Relaxed structures from a DFT study of one Ir atom on free-standing monolayer 1H-MoS2 with one S vacancy in the upper face, at 6% biaxial tension

They can include metastable forms and reference structures, such as a clean host or a free molecule. Learned potentials proposed many of the starting structures, and made any amorphous part.

A slab (IrMo27S53, net moment 3 μB), relaxed in r2SCAN+rVV10:
81
Lattice="15.1323 8.7367 0 -15.1323 8.7367 0 0 0 17" pbc="T T F"
S -1.7 2.905 6.949
S 1.692 2.905 6.949
S -6.716 5.8 6.969
S -3.361 5.812 6.97
S -0.004 5.808 6.973
S 3.354 5.812 6.97
S 6.709 5.801 6.969
S -11.749 8.722 6.953
S -8.398 8.71 6.967
S -5.045 8.715 6.971
S -1.684 8.721 6.972
S 1.677 8.721 6.972
S 5.038 8.715 6.971
S 8.391 8.71 6.967
S 11.741 8.722 6.952
S 15.127 8.732 6.986
S -10.092 11.629 6.971
S -6.737 11.622 6.968
S -3.379 11.623 6.971
S -0.004 11.633 6.975
S 3.371 11.623 6.971
S 6.73 11.622 6.969
S 10.084 11.629 6.971
S -5.067 14.535 6.971
S -1.699 14.526 6.962
S 1.692 14.526 6.964
S 5.06 14.534 6.972
Mo -13.41 9.712 8.449
Mo 13.401 9.712 8.449
Mo -3.366 3.872 8.467
Mo -0.004 3.858 8.47
Mo 3.359 3.872 8.466
Mo -8.393 6.77 8.468
Mo -5.04 6.774 8.472
Mo -1.684 6.782 8.472
Mo 1.676 6.782 8.472
Mo 5.033 6.775 8.471
Mo 8.386 6.77 8.468
Mo -10.078 9.681 8.466
Mo -6.728 9.683 8.47
Mo -3.369 9.687 8.472
Mo -0.004 9.692 8.473
Mo 3.362 9.687 8.472
Mo 6.721 9.682 8.471
Mo 10.071 9.681 8.466
Mo -8.415 12.597 8.47
Mo -5.061 12.592 8.469
Mo -1.702 12.597 8.465
Mo 1.694 12.597 8.466
Mo 5.054 12.592 8.469
Mo 8.408 12.597 8.471
Mo -3.385 15.513 8.469
Mo -0.005 15.492 8.464
Mo 3.378 15.512 8.47
S -1.677 2.876 9.962
S 1.67 2.877 9.962
S -6.718 5.801 9.972
S -3.36 5.808 9.973
S -0.004 5.804 9.966
S 3.353 5.808 9.972
S 6.711 5.801 9.972
S -11.779 8.716 9.961
S -8.403 8.71 9.97
S -5.046 8.715 9.972
S -1.685 8.721 9.973
S 1.677 8.721 9.973
S 5.039 8.715 9.972
S 8.396 8.71 9.97
S 11.772 8.716 9.961
S -10.093 11.628 9.965
S -6.737 11.624 9.971
S -3.377 11.628 9.969
S -0.004 11.636 9.964
S 3.37 11.628 9.97
S 6.73 11.623 9.971
S 10.085 11.628 9.965
S -5.065 14.537 9.962
S 5.059 14.536 9.962
S -1.7 14.559 9.957
S 1.692 14.559 9.958
Ir 0.002 17.394 10.051

A slab (IrMo27S53, net moment 3 μB), relaxed in r2SCAN+rVV10:
81
Lattice="15.1323 8.7367 0 -15.1323 8.7367 0 0 0 17" pbc="T T F"
S -11.63 8.678 6.903
S 11.623 8.678 6.903
S -0.003 0.005 7.026
S -5.061 2.939 7.015
S 5.054 2.939 7.015
S -1.703 2.965 7.041
S 1.696 2.965 7.041
S -6.707 5.833 7.021
S 6.7 5.833 7.021
S 10.064 5.81 7.014
S -8.336 8.728 6.996
S 8.329 8.728 6.996
S -5.008 8.75 7.037
S 5.001 8.75 7.037
S -6.712 11.656 7.02
S -3.34 11.673 7.048
S 3.333 11.673 7.048
S 6.705 11.656 7.02
S 5.061 14.547 7.014
S -1.65 14.595 7.046
S 1.643 14.595 7.046
S -3.357 5.843 7.053
S -0.003 5.839 7.092
S 3.35 5.843 7.053
S -1.671 8.758 7.064
S 1.664 8.758 7.064
S -0.003 11.681 7.069
Mo -13.234 9.699 8.418
Mo 13.227 9.699 8.418
Mo -6.741 3.89 8.518
Mo -3.385 3.895 8.545
Mo 3.378 3.895 8.545
Mo 6.734 3.89 8.518
Mo -11.745 6.807 8.499
Mo -8.384 6.797 8.512
Mo -5.038 6.808 8.541
Mo 5.031 6.808 8.541
Mo 8.377 6.797 8.512
Mo 11.738 6.807 8.499
Mo -10.02 9.695 8.471
Mo -6.698 9.714 8.521
Mo 6.691 9.714 8.521
Mo 10.013 9.695 8.471
Mo -5.045 12.627 8.528
Mo 5.038 12.627 8.528
Mo -0.003 3.918 8.608
Mo -1.688 6.82 8.572
Mo 1.681 6.82 8.572
Mo -3.351 9.733 8.553
Mo -0.003 9.737 8.57
Mo 3.344 9.733 8.553
Mo -1.679 12.661 8.56
Mo 1.672 12.661 8.56
Mo -0.003 15.606 8.554
Ir -0.004 0.941 9.846
S -10.077 5.835 10.012
S -6.728 5.827 10.025
S 6.721 5.827 10.025
S 10.07 5.835 10.012
S -11.678 8.726 9.972
S -8.374 8.737 10.007
S 8.368 8.737 10.007
S 11.671 8.726 9.972
S -5.037 8.753 10.041
S 5.03 8.753 10.041
S -10.058 11.632 10.004
S 10.051 11.632 10.004
S -6.722 11.656 10.024
S -3.367 11.683 10.049
S 3.36 11.683 10.049
S 6.715 11.656 10.024
S -1.683 14.653 10.036
S 1.676 14.653 10.036
S -1.707 2.885 10.097
S 1.7 2.885 10.097
S -3.38 5.832 10.052
S 3.373 5.832 10.052
S -0.003 5.867 10.08
S -1.687 8.767 10.068
S 1.68 8.767 10.068
S -0.004 11.693 10.066

A slab (IrMo27S53, net moment 3 μB), relaxed in r2SCAN+rVV10:
81
Lattice="15.1323 8.7367 0 -15.1323 8.7367 0 0 0 17" pbc="T T F"
Ir 0.006 15.629 6.509
S -5.064 2.952 7.447
S -1.723 3.021 7.393
S 1.717 3.013 7.396
S 5.06 2.951 7.449
S -6.72 5.85 7.445
S 6.717 5.848 7.446
S -3.378 5.885 7.428
S -0.001 5.875 7.43
S 3.374 5.882 7.429
S -11.683 8.742 7.422
S 11.679 8.74 7.422
S -8.38 8.756 7.446
S -5.056 8.761 7.441
S -1.69 8.773 7.429
S 1.688 8.772 7.429
S 5.053 8.758 7.441
S 8.377 8.755 7.445
S -3.406 11.649 7.437
S 3.405 11.647 7.437
S -6.737 11.669 7.449
S 0 11.676 7.447
S 6.734 11.669 7.447
S 1.814 14.544 7.384
S -1.814 14.551 7.39
S -10.044 5.835 7.46
S 10.039 5.833 7.46
S -0.003 17.384 7.968
Mo -1.841 1.119 8.857
Mo 1.84 1.106 8.865
Mo -6.728 3.914 8.948
Mo -0.002 3.926 8.918
Mo 6.724 3.912 8.95
Mo -3.376 3.959 8.935
Mo 3.373 3.955 8.936
Mo -5.047 6.829 8.944
Mo -1.691 6.84 8.928
Mo 1.688 6.839 8.928
Mo 5.043 6.826 8.944
Mo -10.047 9.732 8.945
Mo -3.38 9.723 8.942
Mo -0.001 9.731 8.923
Mo 3.378 9.722 8.941
Mo 10.044 9.733 8.944
Mo -1.746 12.6 8.943
Mo 1.746 12.599 8.944
Mo -11.703 6.81 8.959
Mo -8.378 6.818 8.955
Mo 8.375 6.817 8.956
Mo 11.696 6.807 8.958
Mo -6.724 9.73 8.952
Mo 6.721 9.73 8.951
Mo -5.07 12.625 8.953
Mo 5.067 12.624 8.952
Mo 0.005 15.228 9.038
S 5.044 2.949 10.439
S -5.047 2.95 10.437
S -1.693 2.972 10.418
S 1.689 2.966 10.419
S -3.365 5.879 10.442
S -0.001 5.862 10.415
S 3.361 5.877 10.442
S -11.753 8.785 10.428
S -1.679 8.768 10.434
S 1.677 8.767 10.434
S 5.045 8.757 10.45
S 11.753 8.791 10.421
S -0.001 11.665 10.416
S -10.043 5.834 10.458
S -6.71 5.849 10.456
S 6.707 5.849 10.457
S 10.038 5.835 10.46
S -8.387 8.763 10.456
S -5.047 8.758 10.45
S 8.385 8.763 10.455
S -3.395 11.637 10.455
S 3.394 11.635 10.455
S -6.74 11.667 10.458
S 6.737 11.667 10.457
S -1.77 14.511 10.487
S 1.775 14.512 10.491

A slab (IrMo27S53, net moment 3 μB), relaxed in r2SCAN+rVV10:
81
Lattice="15.1323 8.7367 0 -15.1323 8.7367 0 0 0 17" pbc="T T F"
S -11.696 8.763 6.883
S 1.69 14.484 6.884
S -5.032 2.904 6.983
S -1.663 2.964 6.97
S 5.063 2.98 7.018
S 1.778 3.114 7.007
S -10.014 5.78 6.955
S -6.709 5.809 6.976
S -3.363 5.841 6.978
S 6.728 5.84 6.994
S 0.015 5.881 7.002
S 3.399 5.918 7.001
S -8.374 8.732 6.978
S -5.051 8.707 6.984
S -1.695 8.725 6.994
S 8.392 8.727 6.979
S 11.733 8.693 6.971
S 1.685 8.751 6.99
S 5.065 8.756 6.984
S -6.737 11.637 6.99
S -3.426 11.569 7.001
S -0.05 11.596 7.018
S 3.382 11.621 6.978
S 6.746 11.64 6.976
S -1.809 14.375 7.007
S -5.088 14.517 7.002
Ir -13.914 8.035 7.526
Mo -11.654 6.727 8.424
Mo -1.844 1.065 8.471
Mo -6.714 3.875 8.481
Mo -3.353 3.916 8.471
Mo 6.746 3.905 8.503
Mo 0.043 3.965 8.497
Mo 3.414 4.034 8.54
Mo -8.381 6.775 8.481
Mo -5.046 6.779 8.486
Mo -1.69 6.809 8.497
Mo 5.071 6.847 8.503
Mo 8.39 6.793 8.497
Mo 1.702 6.85 8.506
Mo -10.027 9.732 8.47
Mo -6.718 9.69 8.485
Mo -3.395 9.657 8.503
Mo -0.01 9.677 8.503
Mo 3.38 9.708 8.485
Mo 6.738 9.715 8.486
Mo 10.064 9.68 8.471
Mo -1.787 12.498 8.54
Mo -5.082 12.572 8.506
Mo 1.689 12.552 8.47
Mo 5.073 12.605 8.481
Mo -3.414 15.451 8.497
Mo 1.986 1.351 8.579
Mo -0.179 15.077 8.579
S -15.089 8.711 9.369
S -5.033 2.905 9.967
S 5.091 2.941 9.998
S -1.676 2.959 9.978
S -10.047 5.799 9.989
S -6.716 5.805 9.987
S -3.367 5.825 9.993
S 6.734 5.843 10.007
S 0 5.88 9.998
S 3.404 5.946 10.031
S -8.383 8.734 9.98
S -5.066 8.696 10
S -1.695 8.717 10.007
S 8.404 8.739 9.993
S 11.732 8.706 9.978
S -11.62 8.754 9.974
S 1.694 8.761 10.005
S 5.067 8.774 10
S -6.741 11.624 10.006
S -3.448 11.551 10.03
S -0.002 11.592 9.998
S 3.376 11.628 9.981
S 6.746 11.648 9.987
S 1.739 14.421 9.974
S -5.094 14.531 9.998
S 1.736 3.161 10.117
S -1.871 14.387 10.117

A slab (IrMo27S53, net moment 3 μB), relaxed in r2SCAN+rVV10:
81
Lattice="15.1323 8.7367 0 -15.1323 8.7367 0 0 0 17" pbc="T T F"
S -5.045 2.914 6.976
S -1.689 2.928 6.979
S 1.688 2.928 6.979
S 5.043 2.914 6.977
S -6.723 5.822 6.975
S -3.365 5.839 6.977
S -0.001 5.848 6.989
S 3.363 5.839 6.977
S 6.721 5.822 6.975
S -11.749 8.731 6.951
S -8.4 8.73 6.974
S -5.046 8.738 6.978
S -1.685 8.747 6.98
S 1.683 8.747 6.981
S 5.043 8.738 6.978
S 8.398 8.73 6.974
S 11.747 8.73 6.95
S -6.729 11.645 6.975
S -3.371 11.644 6.977
S -0.001 11.644 6.983
S 3.368 11.644 6.977
S 6.727 11.645 6.975
S -1.682 14.53 6.957
S 1.68 14.53 6.958
S -5.049 14.553 6.975
S 5.047 14.553 6.975
S -0.001 17.437 7
Mo -3.366 3.898 8.475
Mo -0.001 3.907 8.486
Mo 3.365 3.899 8.475
Mo 6.725 3.881 8.476
Mo -8.404 6.79 8.475
Mo -5.046 6.798 8.478
Mo -1.689 6.812 8.482
Mo 1.687 6.812 8.482
Mo 5.044 6.798 8.478
Mo 8.401 6.789 8.474
Mo -13.405 9.709 8.468
Mo -10.078 9.701 8.469
Mo -6.727 9.704 8.477
Mo -3.368 9.711 8.481
Mo -0.001 9.71 8.483
Mo 3.366 9.711 8.481
Mo 6.725 9.704 8.477
Mo 10.076 9.7 8.468
Mo 13.404 9.708 8.468
Mo -5.052 12.613 8.476
Mo -1.691 12.609 8.479
Mo 1.688 12.609 8.479
Mo 5.049 12.614 8.476
Mo 8.405 12.618 8.476
Mo -3.36 15.52 8.473
Mo -0.002 15.469 8.457
Mo 3.357 15.52 8.474
Ir -0.001 0.102 10.05
S -1.679 2.91 9.973
S 1.677 2.91 9.973
S -6.726 5.821 9.977
S -3.368 5.833 9.98
S -0.001 5.847 9.976
S 3.366 5.834 9.981
S 6.724 5.822 9.977
S -11.775 8.72 9.967
S -8.406 8.729 9.976
S -5.049 8.738 9.98
S -1.687 8.747 9.984
S 1.684 8.747 9.985
S 5.047 8.738 9.98
S 8.404 8.729 9.975
S 11.773 8.72 9.966
S -10.086 11.646 9.971
S -6.73 11.645 9.979
S -3.373 11.649 9.982
S -0.001 11.646 9.979
S 3.37 11.649 9.983
S 6.728 11.645 9.978
S 10.084 11.645 9.97
S -5.047 14.555 9.971
S -1.675 14.568 9.974
S 1.672 14.568 9.974
S 5.044 14.555 9.971

A slab (IrMo27S53, net moment 3 μB), relaxed in r2SCAN+rVV10:
81
Lattice="15.1323 8.7367 0 -15.1323 8.7367 0 0 0 17" pbc="T T F"
S 1.677 3.204 6.924
S -11.52 8.588 6.925
S 4.89 2.824 7.045
S -1.729 2.957 6.98
S -6.673 5.75 7.012
S -3.384 5.834 7.011
S 6.682 5.778 7.045
S -0.055 5.942 6.999
S 3.337 6.041 6.963
S -8.233 8.607 6.963
S -5.026 8.728 7.033
S 8.375 8.684 7.035
S 11.698 8.713 7.006
S -1.717 8.783 7.018
S 1.642 8.82 7.013
S 5.045 8.757 7.033
S -6.788 11.636 7.045
S -3.424 11.648 7.035
S 3.36 11.627 7.012
S 6.747 11.595 7.018
S 10.076 11.6 7.022
S -0.049 11.663 7.022
S -1.737 14.511 7.006
S 1.695 14.498 6.98
S 5.118 14.455 6.998
S 10.054 5.805 7.052
S 15.062 8.697 7.258
Mo 2.897 1.673 8.43
Mo 6.637 3.832 8.527
Mo -3.391 3.887 8.514
Mo -0.09 3.995 8.459
Mo 3.239 4.226 8.494
Mo -8.328 6.705 8.514
Mo -5.036 6.772 8.526
Mo -1.723 6.85 8.514
Mo 5.018 6.834 8.537
Mo 8.363 6.76 8.547
Mo 11.748 6.783 8.547
Mo 1.643 6.909 8.514
Mo -9.854 9.43 8.493
Mo -6.706 9.666 8.537
Mo -3.381 9.719 8.538
Mo -0.039 9.748 8.524
Mo 3.346 9.727 8.526
Mo 6.726 9.687 8.538
Mo 10.049 9.665 8.529
Mo 13.324 9.763 8.479
Mo -5.097 12.6 8.547
Mo -1.738 12.607 8.53
Mo 1.671 12.594 8.514
Mo 5.07 12.557 8.514
Mo 8.422 12.566 8.524
Mo -0.015 15.395 8.479
Mo 3.414 15.398 8.459
Ir 0.864 0.5 9.189
S 4.793 2.768 9.925
S -1.704 2.949 9.999
S 1.565 3.057 10.014
S -6.683 5.752 10.031
S -3.37 5.827 10.022
S 6.667 5.765 10.035
S 10.057 5.807 10.044
S -0.052 5.896 9.995
S -11.702 8.564 10.014
S -5.029 8.716 10.037
S 8.381 8.696 10.048
S 11.772 8.73 10.028
S -1.706 8.767 10.035
S 1.64 8.81 10.031
S 5.034 8.761 10.037
S -6.806 11.628 10.035
S -3.411 11.647 10.048
S 3.361 11.642 10.022
S 6.739 11.613 10.035
S 10.087 11.61 10.025
S -0.035 11.668 10.025
S 1.701 14.524 10
S 5.079 14.482 9.995
S -1.685 14.567 10.028
S 3.304 6.011 10.076
S -8.276 8.593 10.076

A slab (IrMo27S53, net moment 3 μB), relaxed in r2SCAN+rVV10:
81
Lattice="15.1323 8.7367 0 -15.1323 8.7367 0 0 0 17" pbc="T T F"
S -0.039 5.963 6.924
S 3.355 6.07 6.903
S -8.226 8.578 6.902
S 8.337 8.687 6.946
S 11.612 8.657 6.878
S 1.646 8.844 6.948
S -1.784 14.465 6.933
S -1.749 2.933 6.992
S 1.741 3.252 6.976
S -6.656 5.737 6.962
S -3.367 5.79 6.971
S 6.666 5.772 6.961
S -11.589 8.657 6.979
S -5.019 8.685 6.96
S -1.713 8.772 6.953
S 5.036 8.791 6.952
S -10.241 11.542 7.023
S -6.805 11.607 6.962
S -3.447 11.608 6.95
S 6.75 11.621 6.954
S 10.089 11.61 6.977
S -0.047 11.675 6.973
S 3.363 11.661 6.959
S -5.126 14.503 6.955
S 1.705 14.525 6.975
S 5.121 14.484 6.964
S 15.113 8.738 7.613
Mo 11.68 6.744 8.447
Mo 2.946 1.728 8.521
Mo -3.38 3.868 8.49
Mo -0.021 4.121 8.488
Mo 3.317 4.281 8.468
Mo -8.299 6.698 8.468
Mo -5.017 6.747 8.476
Mo 8.334 6.749 8.455
Mo -1.706 6.845 8.457
Mo 1.651 6.94 8.454
Mo 5.031 6.873 8.462
Mo -9.798 9.437 8.466
Mo -6.69 9.64 8.462
Mo 10.004 9.641 8.455
Mo 13.115 9.632 8.479
Mo -3.392 9.694 8.462
Mo 6.712 9.704 8.459
Mo -0.04 9.755 8.46
Mo 3.35 9.752 8.46
Mo -8.486 12.567 8.461
Mo -5.122 12.567 8.458
Mo -1.793 12.568 8.468
Mo 1.681 12.606 8.474
Mo 5.083 12.571 8.463
Mo 8.427 12.562 8.475
Mo -0.117 15.26 8.468
Mo 3.453 15.422 8.467
Ir 0.368 1.605 9.158
S -10.271 11.512 9.911
S -5.123 14.509 9.948
S -1.654 2.796 10.02
S -6.662 5.74 9.986
S -3.349 5.808 9.98
S 6.669 5.776 9.958
S -0.037 5.989 9.98
S 3.344 6.086 10.018
S -11.542 8.608 9.984
S -8.222 8.582 10.026
S 11.609 8.641 9.994
S -5.019 8.696 9.973
S 8.338 8.685 9.962
S -1.71 8.772 9.966
S 1.646 8.84 9.966
S 5.038 8.792 9.967
S -6.803 11.609 9.958
S -3.452 11.608 9.974
S 6.742 11.612 9.977
S 10.084 11.588 9.97
S -0.051 11.668 9.96
S 3.369 11.654 9.969
S -1.801 14.479 9.99
S 1.693 14.542 9.972
S 5.119 14.475 9.966
S 1.714 3.296 10.122

A slab (IrMo27S53, net moment 3 μB), relaxed in r2SCAN+rVV10:
81
Lattice="15.1323 8.7367 0 -15.1323 8.7367 0 0 0 17" pbc="T T F"
S 1.715 3.297 6.878
S -1.653 2.795 6.98
S -6.662 5.74 7.014
S -3.349 5.807 7.02
S 6.669 5.776 7.042
S -0.036 5.989 7.02
S 3.344 6.087 6.982
S -11.543 8.608 7.017
S -8.222 8.582 6.974
S 11.609 8.641 7.006
S -5.019 8.696 7.027
S 8.339 8.685 7.038
S -1.71 8.771 7.035
S 1.646 8.84 7.034
S 5.038 8.792 7.033
S -6.803 11.608 7.042
S -3.452 11.607 7.026
S 6.743 11.613 7.023
S 10.084 11.588 7.03
S -0.051 11.668 7.04
S 3.37 11.654 7.031
S -1.802 14.478 7.011
S 1.694 14.542 7.028
S 5.12 14.476 7.034
S -10.271 11.512 7.089
S -5.124 14.509 7.052
Ir 0.369 1.608 7.842
Mo 2.947 1.73 8.479
Mo -3.38 3.869 8.51
Mo -0.02 4.121 8.513
Mo 3.318 4.282 8.533
Mo -8.299 6.698 8.532
Mo -5.017 6.747 8.524
Mo 8.334 6.749 8.545
Mo -1.706 6.845 8.543
Mo 1.652 6.941 8.546
Mo 5.032 6.874 8.538
Mo -9.798 9.437 8.534
Mo -6.69 9.64 8.538
Mo 10.005 9.641 8.545
Mo 13.115 9.633 8.52
Mo -3.392 9.694 8.538
Mo 6.713 9.704 8.541
Mo -0.04 9.755 8.54
Mo 3.35 9.752 8.54
Mo -8.486 12.567 8.539
Mo -5.123 12.567 8.542
Mo -1.794 12.567 8.533
Mo 1.682 12.606 8.527
Mo 5.083 12.571 8.537
Mo 8.428 12.562 8.525
Mo -0.117 15.256 8.535
Mo 3.453 15.422 8.533
Mo 11.679 6.744 8.554
S 15.112 8.737 9.382
S -1.749 2.934 10.008
S 1.742 3.253 10.025
S -6.655 5.737 10.038
S -3.367 5.79 10.029
S 6.666 5.772 10.039
S -11.589 8.657 10.021
S -5.019 8.684 10.04
S -1.713 8.772 10.047
S 5.037 8.792 10.048
S -10.241 11.543 9.977
S -6.805 11.607 10.038
S 6.751 11.621 10.046
S 10.089 11.61 10.023
S -0.047 11.674 10.027
S 3.364 11.66 10.041
S -5.127 14.502 10.045
S 1.707 14.524 10.026
S 5.121 14.484 10.036
S -0.039 5.963 10.077
S 3.356 6.072 10.097
S -8.226 8.578 10.098
S 8.338 8.687 10.054
S 11.612 8.657 10.122
S 1.646 8.844 10.052
S -3.449 11.607 10.05
S -1.786 14.463 10.068

A slab (IrMo27S53, net moment 3 μB), relaxed in r2SCAN+rVV10:
81
Lattice="15.1323 8.7367 0 -15.1323 8.7367 0 0 0 17" pbc="T T F"
S -1.743 2.952 6.883
S 1.74 2.955 6.883
S -10.031 5.803 7.002
S -6.712 5.815 6.991
S -3.377 5.85 6.979
S 6.71 5.815 6.99
S 10.029 5.803 7.002
S -0.001 5.905 6.955
S 3.375 5.85 6.979
S -11.547 8.714 7.008
S -8.308 8.716 7.002
S -5.017 8.739 6.985
S 5.015 8.74 6.985
S 8.306 8.716 7.002
S 11.545 8.713 7.008
S -1.679 8.753 6.976
S 1.676 8.753 6.976
S -10.02 11.626 7.019
S -6.711 11.637 6.995
S -3.379 11.635 6.979
S 3.377 11.635 6.979
S 6.708 11.637 6.995
S 10.018 11.626 7.019
S -0.001 11.657 6.983
S -1.738 14.545 6.971
S 1.735 14.545 6.971
Ir 0 1.399 7.526
Mo -0.001 4.011 8.425
Mo -3.416 3.918 8.47
Mo 3.414 3.918 8.47
Mo -11.677 6.786 8.498
Mo -8.349 6.78 8.507
Mo -5.035 6.804 8.486
Mo -1.679 6.822 8.481
Mo 1.677 6.822 8.481
Mo 5.033 6.804 8.486
Mo 8.347 6.78 8.507
Mo 11.675 6.786 8.498
Mo -9.932 9.671 8.54
Mo -6.668 9.699 8.504
Mo -3.349 9.708 8.487
Mo -0.001 9.715 8.481
Mo 3.347 9.708 8.486
Mo 6.666 9.699 8.504
Mo 9.931 9.671 8.54
Mo -8.378 12.62 8.503
Mo -5.054 12.6 8.497
Mo -1.717 12.606 8.472
Mo 1.715 12.606 8.472
Mo 5.052 12.6 8.497
Mo 8.376 12.62 8.503
Mo -0.001 15.338 8.471
Mo -12.969 9.776 8.579
Mo 12.968 9.775 8.579
S -0.001 0.045 9.369
S -1.773 3.027 9.974
S 1.771 3.027 9.975
S -6.698 5.817 10.006
S -3.374 5.84 9.981
S 3.372 5.84 9.981
S 6.696 5.817 10.006
S -0.001 5.867 9.989
S -8.281 8.705 10.031
S -5 8.732 10.001
S -1.672 8.749 9.988
S 1.669 8.749 9.988
S 4.998 8.732 10.001
S 8.279 8.706 10.031
S -6.705 11.641 10.007
S -3.363 11.64 9.994
S 3.361 11.639 9.994
S 6.703 11.641 10.007
S -10.041 11.669 9.998
S -0.001 11.656 9.967
S 10.039 11.669 9.999
S -5.095 14.528 9.999
S -1.727 14.537 9.979
S 1.725 14.537 9.979
S 5.093 14.528 9.999
S -11.527 8.653 10.117
S 11.525 8.653 10.117

A slab (IrMo27S53, net moment 3 μB), relaxed in r2SCAN+rVV10:
81
Lattice="15.1323 8.7367 0 -15.1323 8.7367 0 0 0 17" pbc="T T F"
S -0.001 0 6.981
S -5.043 2.911 6.973
S -1.695 2.928 6.954
S 1.693 2.928 6.953
S 5.041 2.911 6.972
S -10.076 5.816 6.972
S -6.716 5.82 6.97
S -3.361 5.836 6.97
S -0.001 5.84 6.972
S 3.359 5.836 6.97
S 6.714 5.82 6.97
S 10.073 5.816 6.972
S -11.75 8.739 6.954
S -8.399 8.728 6.97
S -5.045 8.736 6.972
S -1.684 8.747 6.97
S 1.681 8.747 6.97
S 5.043 8.736 6.972
S 8.397 8.728 6.97
S 11.748 8.739 6.954
S -6.736 11.642 6.97
S -3.376 11.645 6.97
S 3.374 11.645 6.97
S 6.733 11.642 6.97
S -0.001 11.651 6.972
S -1.691 14.542 6.954
S 1.688 14.542 6.954
Mo -1.716 0.99 8.451
Mo 1.715 0.99 8.451
Mo -6.721 3.879 8.471
Mo -3.361 3.896 8.465
Mo -0.001 3.892 8.469
Mo 3.359 3.896 8.465
Mo 6.719 3.879 8.471
Mo -11.763 6.79 8.469
Mo -8.395 6.788 8.469
Mo -5.04 6.796 8.471
Mo -1.683 6.809 8.469
Mo 1.681 6.809 8.469
Mo 5.038 6.796 8.471
Mo 8.393 6.788 8.469
Mo 11.76 6.79 8.469
Mo -10.08 9.698 8.465
Mo -6.728 9.702 8.471
Mo -3.368 9.711 8.471
Mo -0.001 9.714 8.471
Mo 3.365 9.711 8.471
Mo 6.725 9.702 8.471
Mo 10.077 9.698 8.465
Mo -5.058 12.612 8.469
Mo -1.695 12.615 8.465
Mo 1.693 12.615 8.465
Mo 5.055 12.612 8.469
Mo -0.001 15.492 8.451
Ir -0.002 -0.001 10.047
S -5.041 2.909 9.964
S -1.669 2.905 9.957
S 1.667 2.905 9.957
S 5.039 2.909 9.964
S -10.078 5.818 9.962
S -6.718 5.82 9.972
S -3.358 5.832 9.97
S -0.001 5.837 9.962
S 3.356 5.832 9.97
S 6.715 5.82 9.972
S 10.076 5.818 9.962
S -11.783 8.729 9.957
S -8.404 8.728 9.97
S -5.045 8.736 9.972
S -1.683 8.746 9.971
S 1.681 8.746 9.971
S 5.043 8.736 9.972
S 8.402 8.728 9.97
S 11.781 8.728 9.958
S -6.735 11.643 9.972
S -3.373 11.65 9.97
S 3.371 11.65 9.97
S 6.732 11.643 9.972
S -0.001 11.654 9.964
S -1.683 14.575 9.957
S 1.681 14.575 9.957

A slab (IrMo27S53, net moment 3 μB), relaxed in r2SCAN+rVV10:
81
Lattice="15.1323 8.7367 0 -15.1323 8.7367 0 0 0 17" pbc="T T F"
S 1.692 3.07 6.903
S -1.814 14.472 6.902
S -0.005 0.002 7.027
S -1.679 2.869 7.046
S -3.365 5.794 7.048
S 6.73 5.84 7.019
S 10.056 5.818 7.013
S -0.012 5.854 7.013
S 3.383 5.898 6.995
S -11.725 8.731 7.041
S -5.062 8.7 7.037
S -1.694 8.723 7.019
S 1.69 8.757 7.02
S 5.066 8.769 7.037
S 8.432 8.752 7.048
S 11.807 8.755 7.046
S -6.739 11.63 7.02
S -3.417 11.593 6.995
S 0.006 11.629 7.015
S -10.069 11.652 7.015
S 1.708 14.524 7.041
S -5.026 2.901 7.069
S -10.086 5.822 7.092
S -6.724 5.806 7.064
S -8.406 8.724 7.052
S 3.373 11.653 7.052
S 6.741 11.655 7.064
Mo 1.775 1.171 8.419
Mo -0.127 15.349 8.419
Mo 0.015 3.906 8.499
Mo 6.728 3.894 8.518
Mo 3.378 3.956 8.471
Mo -1.686 6.794 8.528
Mo 1.686 6.822 8.511
Mo 5.055 6.823 8.521
Mo 8.405 6.798 8.528
Mo -10.078 9.723 8.545
Mo -6.729 9.697 8.541
Mo -3.382 9.682 8.521
Mo -0.01 9.698 8.518
Mo 3.369 9.714 8.541
Mo -5.066 12.601 8.511
Mo -1.738 12.568 8.471
Mo 1.672 12.602 8.544
Mo -3.376 15.506 8.499
Mo -1.626 0.938 8.554
Mo -6.71 3.873 8.57
Mo -3.339 3.861 8.561
Mo -11.749 6.782 8.608
Mo -8.394 6.79 8.572
Mo -5.039 6.774 8.553
Mo 6.746 9.713 8.553
Mo 10.118 9.696 8.561
Mo 5.054 12.609 8.571
Ir -14.326 8.27 9.846
S -1.612 2.869 10.036
S 1.71 3.006 9.972
S 5.036 2.954 10.004
S -3.343 5.812 10.049
S 0.007 5.837 10.012
S 6.725 5.832 10.023
S 3.371 5.86 10.007
S -5.045 8.724 10.04
S -1.689 8.732 10.024
S 1.674 8.741 10.025
S 5.054 8.742 10.04
S 8.426 8.724 10.049
S 11.84 8.697 10.036
S -3.39 11.622 10.007
S -0.041 11.633 10.003
S -6.734 11.651 10.025
S -5.052 14.548 10.012
S -1.749 14.488 9.972
S -5.016 2.895 10.067
S -10.061 5.808 10.08
S -6.708 5.816 10.068
S -8.404 8.749 10.052
S -11.792 8.774 10.098
S 3.353 11.638 10.052
S 6.74 11.637 10.068
S 1.637 14.56 10.097
